Relaxed structures from a DFT study of the Σ27 (552)[1-10] symmetric tilt grain boundary in CsCl-type IrAl

They can include metastable forms and reference structures, such as a clean host or a free molecule. Learned potentials proposed many of the starting structures, and made any amorphous part.

One form of the boundary (60 Al and 60 Ir atoms), relaxed in r2SCAN:
120
Lattice="4.2336 0 0 0 15.5552 0 0 0 25.5313" pbc="T T T"
Al 3.175 4.216 0.019
Ir 3.175 11.967 0.047
Al 1.058 10.506 0.347
Ir 1.058 2.766 0.517
Ir 3.175 9.047 0.654
Al 3.175 1.294 1.041
Al 1.058 7.614 1.053
Ir 1.058 15.403 1.426
Ir 3.175 6.243 1.494
Al 3.175 13.986 1.925
Al 1.058 4.879 1.975
Ir 1.058 12.526 2.072
Al 3.175 10.959 2.407
Ir 3.175 3.427 2.486
Ir 1.058 9.522 2.621
Al 1.058 1.926 2.991
Ir 3.175 0.466 3.449
Ir 1.058 6.94 3.512
Al 3.175 8.426 3.794
Al 3.175 5.636 4.056
Al 1.058 11.322 4.17
Ir 3.175 12.783 4.252
Ir 1.058 4.188 4.386
Al 1.058 14.46 4.408
Al 3.175 2.678 4.942
Ir 1.058 1.281 5.405
Ir 1.058 9.058 5.384
Al 3.175 10.455 5.847
Al 1.058 6.682 6.38
Ir 1.058 11.966 6.403
Ir 3.175 5.005 6.537
Al 1.058 3.545 6.619
Al 3.175 13.414 6.733
Al 3.175 0.648 6.994
Ir 3.175 8.243 7.34
Ir 1.058 14.717 7.277
Al 1.058 9.704 7.798
Ir 1.058 1.744 8.167
Ir 3.175 11.204 8.303
Al 3.175 3.181 8.382
Ir 1.058 4.749 8.717
Al 1.058 12.656 8.814
Al 3.175 6.208 8.864
Ir 3.175 14.021 9.295
Ir 1.058 7.626 9.363
Al 3.175 9.071 9.747
Al 1.058 15.392 9.736
Ir 3.175 1.27 10.135
Ir 1.058 10.544 10.272
Al 1.058 2.728 10.442
Ir 3.175 4.189 10.742
Al 3.175 11.994 10.77
Al 1.058 5.632 11.087
Ir 1.058 13.399 11.31
Ir 3.175 7.068 11.386
Al 1.058 8.485 11.797
Al 3.175 14.848 11.758
Ir 1.058 0.71 12.169
Ir 3.175 9.934 12.245
Al 3.175 2.146 12.467
Ir 1.058 3.588 12.813
Al 1.058 11.339 12.785
Al 3.175 5.05 13.113
Ir 3.175 12.789 13.283
Ir 1.058 6.508 13.42
Al 3.175 7.941 13.818
Al 1.058 14.261 13.807
Ir 3.175 0.152 14.192
Ir 1.058 9.312 14.259
Al 1.058 1.57 14.691
Al 3.175 10.676 14.741
Ir 3.175 3.029 14.838
Al 1.058 4.596 15.172
Ir 1.058 12.128 15.252
Ir 3.175 6.033 15.387
Al 3.175 13.629 15.757
Ir 1.058 15.089 16.214
Ir 3.175 8.615 16.277
Al 1.058 7.129 16.56
Al 1.058 9.919 16.822
Al 3.175 4.233 16.936
Ir 1.058 2.773 17.018
Al 3.175 1.096 17.174
Ir 3.175 11.367 17.152
Al 1.058 12.878 17.708
Ir 3.175 6.497 18.149
Ir 3.175 14.274 18.171
Al 1.058 5.1 18.612
Al 3.175 8.873 19.146
Ir 3.175 3.589 19.168
Ir 1.058 10.55 19.302
Al 3.175 12.011 19.385
Al 1.058 2.141 19.498
Al 1.058 14.907 19.76
Ir 3.175 0.838 20.043
Ir 1.058 7.312 20.106
Al 3.175 5.852 20.563
Ir 3.175 13.811 20.933
Ir 1.058 4.351 21.068
Al 1.058 12.374 21.148
Ir 3.175 10.806 21.482
Al 3.175 2.899 21.579
Al 1.058 9.347 21.629
Ir 1.058 1.534 22.061
Ir 3.175 7.93 22.128
Al 3.175 0.164 22.502
Al 1.058 6.484 22.513
Ir 1.058 14.286 22.9
Ir 3.175 5.011 23.037
Al 3.175 12.827 23.207
Al 1.058 3.561 23.535
Ir 1.058 11.366 23.507
Al 3.175 9.923 23.853
Ir 3.175 2.156 24.075
Ir 1.058 8.487 24.151
Al 1.058 0.707 24.523
Al 3.175 7.07 24.562
Ir 3.175 14.846 24.935
Ir 1.058 5.621 25.011
Al 1.058 13.409 25.233

One form of the boundary (126 Al and 126 Ir atoms), relaxed in r2SCAN:
252
Lattice="8.4672 0 0 0 15.5552 0 0 0 26.5706" pbc="T T T"
Ir 2.117 3.236 0.268
Ir 6.35 3.244 0.255
Al 2.117 10.987 0.284
Al 6.35 10.978 0.317
Al 0.002 1.795 0.686
Al 4.232 1.795 0.686
Ir 0 9.544 0.661
Ir 4.233 9.544 0.661
Ir 6.35 0.34 1.017
Ir 2.117 0.342 1.086
Al 2.117 8.134 1.055
Al 6.35 8.117 1.128
Ir 0.001 6.694 1.504
Ir 4.233 6.694 1.504
Al 0.003 14.442 1.525
Al 4.23 14.442 1.525
Al 2.117 5.261 1.924
Al 6.35 5.274 1.937
Ir 2.117 13.019 1.874
Ir 6.35 13.018 1.895
Ir 0.007 3.817 2.274
Ir 4.227 3.817 2.274
Al 4.239 11.596 2.337
Al 8.462 11.596 2.337
Al 6.35 2.354 2.679
Ir 2.117 10.118 2.672
Ir 6.35 10.128 2.694
Al 2.117 2.354 2.755
Ir 0.017 0.931 3.078
Ir 4.216 0.931 3.078
Al 4.255 8.705 3.186
Al 8.446 8.705 3.186
Al 6.35 15.137 3.445
Ir 2.117 7.322 3.474
Ir 6.35 7.277 3.582
Al 2.117 15.11 3.581
Ir 4.24 13.641 3.902
Ir 8.461 13.641 3.902
Al 4.267 5.796 4.068
Al 8.433 5.796 4.068
Ir 6.35 4.332 4.262
Ir 2.117 4.432 4.309
Al 2.117 12.139 4.267
Al 6.35 12.166 4.426
Al 0.195 2.847 4.71
Al 4.038 2.847 4.71
Ir 4.25 10.723 4.68
Ir 8.45 10.723 4.68
Ir 6.35 1.714 5.083
Ir 4.275 7.929 5.641
Ir 8.425 7.929 5.641
Al 2.117 9.487 5.607
Al 0.074 0.284 5.725
Al 4.159 0.284 5.725
Al 2.117 6.542 5.72
Ir 6.35 14.357 5.701
Ir 2.117 14.135 5.835
Al 6.35 9.701 5.925
Al 6.35 6.098 5.955
Ir 2.117 2.073 6.338
Al 0.765 12.005 6.604
Al 3.469 12.005 6.604
Ir 5.04 3.802 6.671
Ir 7.661 3.802 6.671
Ir 2.117 4.628 7.173
Al 6.35 12.493 7.206
Al 0.03 6.132 7.449
Al 4.204 6.132 7.449
Ir 4.283 14.096 7.631
Ir 8.417 14.096 7.631
Al 6.35 0.131 7.775
Ir 2.117 7.786 7.822
Ir 6.35 7.773 7.801
Al 2.117 0 7.878
Al 4.235 9.261 8.015
Al 8.466 9.261 8.015
Ir 4.236 1.473 8.308
Ir 8.465 1.473 8.308
Al 6.35 2.882 8.605
Ir 2.117 10.683 8.555
Ir 6.35 10.59 8.714
Al 2.117 2.762 8.768
Al 4.249 12.047 9.112
Al 8.452 12.047 9.112
Ir 0.054 4.268 9.19
Ir 4.179 4.268 9.19
Al 6.35 5.686 9.336
Al 2.117 5.735 9.485
Ir 2.117 13.502 9.532
Ir 6.35 13.512 9.578
Ir 0.002 7.188 9.849
Ir 4.232 7.188 9.849
Al 4.235 14.972 9.91
Al 8.466 14.972 9.91
Al 2.117 8.639 10.232
Ir 6.35 0.845 10.315
Al 6.35 8.58 10.252
Ir 2.117 0.798 10.379
Al 4.235 2.262 10.728
Al 8.466 2.262 10.728
Ir 0.009 10.019 10.708
Ir 4.225 10.019 10.708
Ir 6.35 3.721 11.125
Al 2.117 11.458 11.055
Al 6.35 11.467 11.111
Ir 2.117 3.711 11.204
Al 0.001 5.163 11.524
Al 4.233 5.163 11.524
Ir 4.236 12.901 11.548
Ir 8.465 12.901 11.548
Ir 2.117 6.608 11.922
Ir 6.35 6.588 11.888
Al 2.117 14.312 11.908
Al 6.35 14.36 11.949
Al 0.003 8.019 12.322
Al 4.231 8.019 12.322
Ir 4.247 0.241 12.352
Ir 8.454 0.241 12.352
Al 6.35 1.689 12.741
Ir 2.117 9.448 12.75
Ir 6.35 9.444 12.74
Al 2.117 1.7 12.77
Al 0.001 10.877 13.146
Al 4.232 10.877 13.146
Ir 4.243 3.13 13.166
Ir 8.457 3.13 13.166
Ir 2.117 12.311 13.54
Al 2.117 4.578 13.602
Al 6.35 4.569 13.57
Ir 6.35 12.319 13.554
Ir 0 6.012 13.947
Ir 4.234 6.012 13.947
Al 4.235 13.76 13.971
Al 8.465 13.76 13.971
Al 6.35 7.421 14.34
Ir 2.117 15.215 14.302
Al 2.117 7.438 14.413
Ir 6.35 15.213 14.372
Al 4.237 1.113 14.81
Al 8.464 1.113 14.81
Ir 4.235 8.861 14.79
Ir 8.466 8.861 14.79
Ir 2.117 2.537 15.18
Ir 6.35 2.536 15.16
Al 2.117 10.281 15.223
Al 6.35 10.294 15.209
Al 0.005 3.96 15.622
Al 4.228 3.96 15.622
Ir 4.24 11.739 15.56
Ir 8.461 11.739 15.56
Ir 2.117 5.428 15.979
Ir 6.35 5.437 15.958
Al 2.117 13.201 15.965
Al 6.35 13.202 16.04
Ir 4.251 14.624 16.363
Ir 8.45 14.624 16.363
Al 0.021 6.85 16.471
Al 4.212 6.85 16.471
Al 2.117 0.419 16.731
Ir 6.35 8.234 16.759
Al 6.35 0.445 16.867
Ir 2.117 8.278 16.867
Ir 0.006 1.914 17.187
Ir 4.227 1.914 17.187
Al 0.034 9.759 17.353
Al 4.2 9.759 17.353
Ir 2.117 11.223 17.547
Al 6.35 3.416 17.553
Ir 6.35 11.123 17.594
Al 2.117 3.389 17.711
Ir 0.017 4.832 17.965
Ir 4.217 4.832 17.965
Al 4.429 12.708 17.995
Al 8.272 12.708 17.995
Ir 2.117 13.841 18.369
Al 6.35 6.068 18.893
Ir 0.042 7.626 18.927
Ir 4.192 7.626 18.927
Ir 2.117 1.198 18.986
Al 6.35 9.013 19.005
Al 4.308 15.271 19.011
Al 8.393 15.271 19.011
Ir 6.35 1.421 19.121
Al 2.117 5.854 19.21
Al 2.117 9.458 19.24
Ir 6.35 13.483 19.623
Al 4.998 3.55 19.889
Al 7.703 3.55 19.889
Ir 0.806 11.753 19.956
Ir 3.427 11.753 19.956
Al 2.117 3.062 20.491
Ir 6.35 10.927 20.458
Al 4.263 9.423 20.735
Al 8.437 9.423 20.735
Ir 0.05 1.459 20.916
Ir 4.184 1.459 20.916
Ir 2.117 7.782 21.087
Ir 6.35 7.769 21.108
Al 2.117 15.424 21.06
Al 6.35 0 21.163
Al 0.002 6.294 21.3
Al 4.232 6.294 21.3
Ir 0.003 14.082 21.593
Ir 4.231 14.082 21.593
Ir 6.35 4.872 21.841
Al 2.117 12.673 21.891
Ir 2.117 4.966 21.999
Al 6.35 12.793 22.054
Al 0.015 3.508 22.398
Al 4.218 3.508 22.398
Ir 4.288 11.287 22.475
Ir 8.413 11.287 22.475
Al 2.117 9.869 22.621
Ir 6.35 2.054 22.817
Al 6.35 9.82 22.771
Ir 2.117 2.043 22.864
Ir 4.236 8.367 23.135
Ir 8.465 8.367 23.135
Al 0.001 0.584 23.195
Al 4.232 0.584 23.195
Al 6.35 6.916 23.517
Al 2.117 6.975 23.538
Ir 2.117 14.71 23.6
Ir 6.35 14.757 23.664
Ir 4.243 5.537 23.993
Ir 8.458 5.537 23.993
Al 0.001 13.294 24.014
Al 4.233 13.294 24.014
Al 6.35 4.097 24.341
Al 2.117 4.088 24.396
Ir 2.117 11.834 24.41
Ir 6.35 11.844 24.489
Ir 0.003 2.654 24.833
Ir 4.231 2.654 24.833
Al -0.001 10.392 24.81
Al 4.234 10.392 24.81
Al 2.117 1.196 25.234
Al 6.35 1.243 25.193
Ir 6.35 8.947 25.208
Ir 2.117 8.967 25.174
Al 4.236 7.536 25.608
Al 8.465 7.536 25.608
Ir 0.013 15.315 25.638
Ir 4.22 15.315 25.638
Ir 2.117 6.111 26.026
Ir 6.35 6.107 26.035
Al 2.117 13.866 26.026
Al 6.35 13.856 26.055
Al 4.235 4.678 26.431
Al 8.466 4.678 26.431
Ir 0.01 12.425 26.451
Ir 4.224 12.425 26.451

One form of the boundary (126 Al and 126 Ir atoms), relaxed in r2SCAN:
252
Lattice="8.4672 0 0 4.2336 15.5552 0 0 0 26.5662" pbc="T T T"
Ir 6.34 10.91 0.337
Ir 10.595 10.91 0.337
Al 2.116 3.102 0.356
Al 6.351 3.102 0.356
Ir 4.234 1.668 0.748
Al 8.467 9.479 0.732
Ir 8.467 1.675 0.763
Al 4.234 9.469 0.763
Al 2.105 0.244 1.179
Al 6.362 0.244 1.179
Ir 6.336 8.021 1.15
Ir 10.598 8.021 1.15
Al 8.467 6.54 1.593
Al 4.234 6.582 1.554
Ir 4.234 14.381 1.615
Ir 8.467 14.377 1.578
Ir 2.122 5.126 1.953
Ir 6.345 5.126 1.953
Al 6.343 12.944 1.978
Al 10.591 12.944 1.978
Ir 8.467 11.493 2.297
Al 4.234 3.683 2.394
Al 8.467 3.69 2.445
Ir 4.234 11.499 2.38
Ir 2.107 2.244 2.794
Ir 6.36 2.244 2.794
Al 6.349 10.041 2.775
Al 10.585 10.041 2.775
Ir 8.467 8.585 3.122
Al 4.234 0.805 3.213
Ir 4.234 8.619 3.19
Al 8.467 0.868 3.307
Al 2.118 7.197 3.593
Al 6.35 7.197 3.593
Ir 6.34 14.97 3.652
Ir 10.595 14.97 3.652
Ir 4.234 5.724 3.926
Ir 8.467 5.74 3.964
Al 8.467 13.507 4.013
Al 4.234 13.478 4.161
Ir 6.402 12.048 4.312
Ir 10.533 12.048 4.312
Al 2.137 4.271 4.388
Al 6.331 4.271 4.388
Al 8.467 10.543 4.734
Ir 4.234 2.775 4.805
Ir 8.467 2.945 4.934
Al 4.234 10.664 4.901
Ir 6.348 9.254 5.197
Ir 10.587 9.254 5.197
Al 2.087 1.491 5.495
Al 6.38 1.491 5.495
Al 8.467 7.781 5.626
Ir 8.467 0.016 5.722
Al 4.234 7.912 5.732
Ir 8.467 15.541 5.657
Ir 2.169 6.32 5.87
Ir 6.299 6.32 5.87
Al 6.385 13.914 6.049
Al 10.55 13.914 6.049
Al 4.234 4.705 6.297
Ir 8.467 12.409 6.326
Ir 5.545 11.592 6.833
Ir 11.39 11.592 6.833
Al 1.351 4.226 6.894
Al 7.117 4.226 6.894
Ir 8.467 9.859 7.168
Al 4.234 13.875 7.544
Al 4.234 1.921 7.564
Ir 8.467 6.357 7.667
Ir 4.234 6.574 7.799
Al 6.424 8.058 7.776
Al 10.511 8.058 7.776
Al 8.467 14.325 7.78
Ir 2.109 0.155 7.855
Ir 6.358 0.155 7.855
Al 8.467 1.686 7.946
Ir 4.234 9.489 8.417
Ir 2.139 2.947 8.82
Ir 6.328 2.947 8.82
Al 6.541 10.62 8.789
Al 10.394 10.62 8.789
Al 4.234 4.386 9.076
Al 8.467 4.359 9.231
Ir 4.234 12.114 9.243
Ir 8.467 12.199 9.177
Al 6.32 13.573 9.432
Al 10.614 13.573 9.432
Ir 2.123 5.861 9.599
Ir 6.344 5.861 9.599
Al 8.467 7.329 9.921
Ir 4.234 15.071 9.906
Ir 8.467 15.077 10.033
Al 4.234 7.358 10.053
Al 2.118 0.927 10.313
Al 6.349 0.927 10.313
Ir 6.368 8.706 10.422
Ir 10.566 8.706 10.422
Al 8.467 10.129 10.743
Ir 8.467 2.333 10.819
Ir 4.234 2.351 10.816
Al 4.234 10.13 10.821
Al 2.124 3.816 11.164
Al 6.343 3.816 11.164
Ir 6.358 11.592 11.224
Ir 10.577 11.592 11.224
Ir 4.234 5.243 11.605
Ir 8.467 5.233 11.627
Al 4.234 13.046 11.569
Al 8.467 13.034 11.568
Al 2.113 6.662 11.976
Al 6.355 6.662 11.976
Ir 6.344 14.469 11.993
Ir 10.591 14.469 11.993
Al 8.467 0.33 12.397
Al 4.234 0.361 12.42
Ir 8.467 8.116 12.414
Ir 4.234 8.116 12.483
Ir 2.108 1.763 12.839
Ir 6.36 1.763 12.839
Al 6.353 9.57 12.814
Al 10.582 9.57 12.814
Al 4.234 3.205 13.18
Al 8.467 3.199 13.222
Ir 4.234 11.019 13.246
Ir 8.467 11.012 13.23
Ir 2.106 4.645 13.62
Ir 6.361 4.645 13.62
Al 6.35 12.453 13.639
Al 10.585 12.453 13.639
Al 4.234 6.076 14.015
Al 8.467 6.086 14.046
Ir 4.234 13.88 14.046
Ir 8.467 13.887 14.031
Ir 2.103 7.534 14.433
Ir 6.364 7.534 14.433
Al 6.338 15.311 14.462
Al 10.596 15.311 14.462
Al 8.467 8.973 14.837
Ir 4.234 1.179 14.861
Ir 8.467 1.174 14.899
Al 4.234 9.015 14.876
Ir 6.356 10.429 15.237
Ir 10.579 10.429 15.237
Al 2.109 2.611 15.261
Al 6.358 2.611 15.261
Ir 4.234 4.062 15.58
Ir 8.467 4.056 15.663
Al 4.234 11.865 15.728
Al 8.467 11.872 15.677
Al 2.116 5.514 16.058
Al 6.351 5.514 16.058
Ir 6.341 13.312 16.077
Ir 10.594 13.312 16.077
Ir 4.234 6.97 16.405
Ir 8.467 6.936 16.473
Al 8.467 14.75 16.496
Al 4.234 14.687 16.59
Ir 2.106 0.585 16.935
Ir 6.361 0.585 16.935
Al 6.351 8.358 16.876
Al 10.583 8.358 16.876
Ir 4.234 9.815 17.247
Ir 8.467 9.832 17.209
Al 4.234 2.049 17.296
Al 8.467 2.077 17.444
Ir 2.168 3.507 17.595
Ir 6.299 3.507 17.595
Al 6.37 11.284 17.671
Al 10.564 11.284 17.671
Al 4.234 5.012 18.017
Ir 8.467 12.78 18.088
Al 8.467 4.891 18.184
Ir 4.234 12.61 18.218
Ir 2.114 6.301 18.48
Ir 6.353 6.301 18.48
Al 6.321 14.064 18.778
Al 10.613 14.064 18.778
Ir 4.234 0.014 18.94
Al 4.234 7.774 18.909
Al 8.467 7.643 19.015
Ir 4.234 15.539 19.005
Ir 6.402 9.236 19.153
Ir 10.532 9.236 19.153
Al 2.151 1.641 19.332
Al 6.316 1.641 19.332
Ir 4.234 3.146 19.609
Al 8.467 10.851 19.581
Ir 1.311 3.964 20.116
Ir 7.156 3.964 20.116
Al 5.584 11.329 20.177
Al 11.35 11.329 20.177
Ir 4.234 5.697 20.451
Al 8.467 1.68 20.827
Al 8.467 13.634 20.847
Ir 4.234 9.198 20.95
Al 4.234 1.231 21.063
Al 2.19 7.498 21.06
Al 6.277 7.498 21.06
Ir 8.467 8.981 21.082
Ir 6.343 15.4 21.138
Ir 10.591 15.4 21.138
Al 4.234 13.869 21.229
Ir 8.467 6.066 21.7
Al 2.307 4.936 22.072
Al 6.16 4.936 22.072
Ir 6.373 12.608 22.103
Ir 10.562 12.608 22.103
Al 8.467 11.169 22.359
Ir 4.234 3.356 22.46
Ir 8.467 3.442 22.526
Al 4.234 11.196 22.514
Al 2.087 1.982 22.715
Al 6.381 1.982 22.715
Ir 6.356 9.694 22.882
Ir 10.578 9.694 22.882
Ir 8.467 0.485 23.189
Al 4.234 8.226 23.204
Ir 4.234 0.478 23.316
Al 8.467 8.197 23.336
Al 6.351 14.629 23.596
Al 10.583 14.629 23.596
Ir 2.134 6.849 23.705
Ir 6.333 6.849 23.705
Al 4.234 5.427 24.026
Al 8.467 5.425 24.104
Ir 4.234 13.223 24.102
Ir 8.467 13.204 24.099
Al 6.357 11.74 24.447
Al 10.577 11.74 24.447
Ir 2.124 3.963 24.507
Ir 6.343 3.963 24.507
Al 4.234 2.521 24.851
Al 8.467 2.509 24.852
Ir 4.234 10.322 24.91
Ir 8.467 10.312 24.888
Ir 2.11 1.087 25.277
Ir 6.357 1.087 25.277
Al 6.346 8.894 25.259
Al 10.588 8.894 25.259
Ir 4.234 7.439 25.697
Al 4.234 15.225 25.68
Al 8.467 15.194 25.703
Ir 8.467 7.439 25.766
Al 2.119 5.985 26.097
Al 6.348 5.985 26.097
Ir 6.341 13.792 26.122
Ir 10.593 13.792 26.122
Ir 4.234 4.543 26.513
Ir 8.467 4.537 26.529
Al 8.467 12.35 26.463
Al 4.234 12.356 26.505

One form of the boundary (62 Al and 62 Ir atoms), relaxed in r2SCAN:
124
Lattice="4.2336 0 0 0 15.5552 0 0 0 26.2549" pbc="T T T"
Al 3.082 5.915 0.006
Ir 3.093 13.678 0.026
Ir 0.97 4.461 0.364
Al 0.972 12.249 0.443
Al 3.091 3.024 0.798
Ir 3.086 10.816 0.863
Ir 0.978 1.589 1.198
Al 0.965 9.384 1.262
Al 3.093 0.15 1.645
Ir 3.079 7.951 1.656
Al 0.966 6.5 2.019
Ir 0.976 14.258 2.031
Ir 3.089 5.042 2.362
Al 3.09 12.846 2.479
Al 0.979 3.592 2.837
Ir 0.969 11.396 2.916
Ir 3.101 2.188 3.221
Al 3.075 9.948 3.389
Al 0.979 0.781 3.637
Ir 0.95 8.513 3.679
Ir 3.091 14.863 4.009
Al 3.057 7.03 4.146
Ir 0.96 5.625 4.353
Al 0.977 13.44 4.584
Al 3.09 4.296 4.856
Ir 3.096 12.02 4.918
Ir 1.001 2.827 5.227
Al 0.957 10.515 5.453
Al 3.102 1.354 5.762
Ir 2.969 9.022 5.818
Ir 0.971 15.475 5.934
Al 0.86 7.449 5.975
Al 1.073 4.861 7.08
Ir 3.182 3.471 7.156
Al 3.18 11.211 7.188
Ir 1.075 12.728 7.173
Al 3.206 14.333 7.445
Ir 3.438 6.667 7.847
Ir 1.145 0.114 8.416
Al 1.272 8.016 8.37
Al 3.25 1.534 8.664
Ir 3.332 9.36 8.763
Al 1.157 10.796 8.974
Ir 1.12 3.034 9.111
Al 3.267 4.523 9.397
Ir 3.257 12.292 9.421
Al 1.139 13.676 9.797
Ir 1.175 5.902 9.884
Al 3.289 7.313 10.294
Ir 3.259 15.115 10.343
Al 1.14 1.037 10.727
Ir 1.161 8.79 10.766
Ir 3.253 2.461 11.134
Al 3.27 10.243 11.085
Al 1.144 3.882 11.48
Ir 1.148 11.683 11.464
Ir 3.269 5.316 11.939
Al 3.26 13.117 11.884
Al 1.155 6.745 12.321
Ir 1.141 14.539 12.328
Al 3.258 0.438 12.721
Ir 3.271 8.191 12.746
Al 1.152 9.64 13.134
Ir 1.141 1.877 13.154
Ir 3.264 11.095 13.491
Al 3.261 3.307 13.57
Al 1.143 12.531 13.925
Ir 1.147 4.739 13.99
Ir 3.256 13.966 14.326
Al 3.269 6.171 14.39
Ir 1.154 7.604 14.783
Al 1.14 15.406 14.772
Al 3.268 9.055 15.147
Ir 3.258 1.297 15.158
Ir 1.145 10.514 15.49
Al 1.144 2.709 15.606
Ir 3.264 4.159 16.044
Al 3.255 11.963 15.965
Ir 1.132 13.367 16.349
Al 1.158 5.607 16.516
Ir 3.284 7.042 16.807
Al 3.255 14.774 16.764
Ir 1.142 0.692 17.136
Al 1.177 8.526 17.274
Ir 3.274 9.93 17.48
Al 3.257 2.115 17.711
Ir 1.138 3.535 18.046
Al 1.144 11.259 17.984
Ir 3.233 12.729 18.355
Al 3.277 5.04 18.581
Ir 1.264 6.533 18.946
Al 1.132 14.201 18.889
Ir 3.263 0.081 19.061
Al 3.374 8.106 19.103
Al 3.16 10.695 20.208
Ir 3.159 2.827 20.3
Al 1.054 4.344 20.315
Ir 1.052 12.085 20.283
Al 1.028 1.223 20.572
Ir 0.795 8.888 20.974
Al 2.962 7.54 21.498
Ir 3.089 15.441 21.543
Al 0.983 14.022 21.791
Ir 0.901 6.195 21.891
Al 3.077 4.759 22.102
Ir 3.114 12.521 22.239
Ir 0.977 3.264 22.548
Al 0.967 11.032 22.525
Al 3.094 1.879 22.924
Ir 3.058 9.653 23.011
Al 0.944 8.242 23.421
Ir 0.974 0.441 23.47
Ir 3.073 6.765 23.894
Al 3.094 14.519 23.854
Al 0.964 5.313 24.213
Ir 0.98 13.094 24.261
Ir 3.085 3.872 24.592
Al 3.089 11.673 24.607
Al 0.973 2.438 25.011
Ir 0.965 10.24 25.066
Al 3.079 8.81 25.449
Ir 3.093 1.016 25.455
Al 0.976 15.117 25.849
Ir 0.963 7.364 25.874

One form of the boundary (62 Al and 62 Ir atoms), relaxed in r2SCAN:
124
Lattice="4.2336 0 0 0 15.5552 0 0 0 26.2159" pbc="T T T"
Ir 2.117 2.012 0.329
Al 2.117 9.799 0.367
Al 0 0.58 0.726
Ir 0 8.365 0.744
Al 2.117 6.919 1.201
Ir 2.117 14.706 1.167
Ir 0 5.467 1.519
Al 0 13.232 1.588
Ir 2.117 11.789 1.945
Al 2.117 4.016 2.001
Ir 0 2.566 2.335
Al 0 10.343 2.48
Al 2.117 1.202 2.881
Ir 2.117 8.979 2.859
Al 0 7.557 3.135
Ir 0 15.307 3.111
Ir 2.117 6.046 3.518
Al 2.117 13.748 3.607
Al 0 4.525 3.934
Ir 0 12.301 3.942
Ir 2.117 3.178 4.404
Ir 2.117 0.26 5.27
Ir 0 6.558 5.297
Al 2.117 8.014 5.269
Ir 0 9.696 5.316
Al 2.117 11.231 5.349
Al 0 14.369 5.282
Al 0 1.889 5.472
Al 0 4.457 6.6
Ir 0 12.338 6.642
Ir 2.117 6.047 7.038
Al 2.117 13.805 6.957
Al 0 7.579 7.435
Ir 0 15.368 7.442
Al 2.117 1.321 7.618
Ir 2.117 9.031 7.668
Al 0 10.37 8.091
Ir 0 2.586 8.227
Al 2.117 4.005 8.496
Ir 2.117 11.83 8.614
Ir 0 5.464 9.014
Al 0 13.272 8.984
Al 2.117 6.927 9.338
Ir 2.117 14.744 9.393
Al 0 0.612 9.846
Ir 0 8.383 9.796
Al 2.117 9.821 10.173
Ir 2.117 2.031 10.257
Al 0 3.47 10.622
Ir 0 11.24 10.613
Ir 2.117 4.911 11.021
Al 2.117 12.686 10.991
Al 0 6.331 11.405
Ir 0 14.125 11.414
Al 2.117 0.017 11.839
Ir 2.117 7.788 11.823
Al 0 9.236 12.238
Ir 0 1.454 12.27
Ir 2.117 10.664 12.629
Al 2.117 2.899 12.676
Ir 0 4.342 13.051
Al 0 12.103 13.054
Ir 2.117 13.543 13.437
Al 2.117 5.757 13.475
Al 0 14.975 13.834
Ir 0 7.19 13.852
Ir 2.117 0.849 14.275
Al 2.117 8.636 14.309
Ir 0 10.088 14.627
Al 0 2.324 14.696
Ir 2.117 3.766 15.053
Al 2.117 11.539 15.109
Ir 0 12.989 15.443
Al 0 5.212 15.588
Ir 2.117 6.576 15.967
Al 2.117 14.354 15.989
Ir 0 0.248 16.219
Al 0 7.998 16.243
Ir 2.117 9.51 16.626
Al 2.117 1.807 16.715
Ir 0 3.254 17.05
Al 0 11.031 17.042
Ir 2.117 12.378 17.512
Al 0 1.186 18.39
Ir 0 5.859 18.423
Al 2.117 7.541 18.377
Ir 0 8.997 18.405
Ir 2.117 15.295 18.377
Al 2.117 4.324 18.457
Al 0 13.667 18.58
Ir 0 3.217 19.749
Al 0 11.098 19.707
Al 2.117 1.751 20.065
Ir 2.117 9.508 20.146
Ir 0 0.187 20.55
Al 0 7.976 20.543
Al 2.117 14.234 20.726
Ir 2.117 6.524 20.776
Al 0 5.185 21.199
Ir 0 12.969 21.335
Al 2.117 11.551 21.603
Ir 2.117 3.725 21.722
Al 0 2.283 22.092
Ir 0 10.092 22.122
Al 2.117 8.628 22.446
Ir 2.117 0.812 22.501
Ir 0 7.173 22.904
Al 0 14.943 22.954
Al 2.117 5.734 23.281
Ir 2.117 13.524 23.365
Ir 0 4.315 23.72
Al 0 12.086 23.73
Al 2.117 2.869 24.099
Ir 2.117 10.645 24.129
Ir 0 1.431 24.522
Al 0 9.224 24.513
Ir 2.117 7.767 24.931
Al 2.117 15.539 24.947
Al 0 6.319 25.346
Ir 0 14.101 25.378
Ir 2.117 4.891 25.737
Al 2.117 12.657 25.784
Al 0 3.452 26.162
Ir 0 11.213 26.158
